Relaxed structures: AlAs0.6875Sb0.3125/GaAs0.6875Sb0.3125 on AlAs0.6875Sb0.3125(001)

Each layer is strained to the substrate's lattice, and an alloy is one quasirandom cell.

A superlattice of the two layers (Al24As36Ga24Sb12), relaxed in r2SCAN:
96
Lattice="8.2321 0 0 0 8.2321 0 0 0 34.7653" pbc="T T T"
Al 0.092 8.228 0.7
Al 4.021 8.219 0.675
Al 0.024 4.119 0.848
Al 4.09 4.129 0.822
As 6.164 4.126 2.224
As 2.066 8.223 2.169
Sb 6.164 8.223 2.196
As 2.066 4.125 2.254
Al 2.062 2.033 3.595
Al 2.068 6.2 3.622
Al 6.166 2.149 3.699
Al 6.162 6.083 3.726
As 0.032 2.049 5.028
As 4.079 2.05 5.046
As 0.033 6.184 5.047
As 4.081 6.183 5.096
Al 0.104 4.111 6.395
Al 4.003 4.091 6.438
Al 0.008 0.006 6.461
Al 4.107 0.028 6.501
As 2.038 0.024 7.899
As 6.195 0.037 7.888
As 2.032 4.088 7.9
Sb 6.189 4.096 7.917
Al 2.049 6.161 9.247
Al 1.969 2.066 9.349
Al 6.176 6.299 9.359
Al 6.283 1.951 9.46
Sb 4.089 2.049 10.923
As 0.047 2.053 10.923
Sb 0.036 6.179 10.925
Sb 4.075 6.175 10.922
Al 0.13 0.101 12.43
Al 3.972 0 12.535
Al 8.231 4.018 12.458
Al 4.125 4.107 12.557
Sb 6.195 0.013 13.944
As 2.035 4.094 13.898
As 6.201 4.09 13.933
As 2.021 0.019 14.013
Al 2.029 6.125 15.333
Al 2.054 2.104 15.371
Al 6.2 6.065 15.423
Al 6.174 2.155 15.463
As 4.085 6.121 16.742
As 0.029 2.105 16.806
As 4.083 2.105 16.792
As 0.03 6.123 16.794
Ga 0.078 8.227 18.127
Ga 4.031 8.218 18.099
Ga 4.09 4.126 18.244
Ga 0.027 4.118 18.267
As 6.166 4.123 19.646
As 2.065 8.223 19.578
Sb 6.162 8.22 19.615
As 2.066 4.123 19.674
Ga 2.063 2.029 21.012
Ga 2.068 6.2 21.036
Ga 6.168 2.137 21.104
Ga 6.164 6.089 21.132
As 0.029 2.053 22.442
As 4.086 2.054 22.458
As 0.03 6.179 22.458
As 4.086 6.177 22.504
Ga 0.099 4.113 23.811
Ga 0.006 0.004 23.87
Ga 4.111 0.025 23.907
Ga 4.015 4.092 23.854
As 2.04 0.02 25.303
As 6.196 0.029 25.302
As 2.036 4.094 25.3
Sb 6.193 4.102 25.32
Ga 1.983 2.068 26.746
Ga 2.054 6.163 26.653
Ga 6.276 1.961 26.846
Ga 6.177 6.288 26.76
Sb 4.096 2.045 28.307
As 0.044 2.052 28.298
Sb 0.034 6.185 28.296
Sb 4.081 6.183 28.3
Ga 0.119 0.096 29.793
Ga 8.226 4.029 29.816
Ga 3.984 0 29.894
Ga 4.128 4.11 29.902
As 2.04 4.095 31.241
Sb 6.192 0.014 31.292
As 6.195 4.09 31.293
As 2.026 0.02 31.351
Ga 2.055 2.107 32.713
Ga 2.028 6.124 32.676
Ga 6.172 2.142 32.805
Ga 6.201 6.079 32.764
As 4.084 6.125 34.1
As 0.03 2.106 34.164
As 4.082 2.105 34.152
As 0.031 6.124 34.152
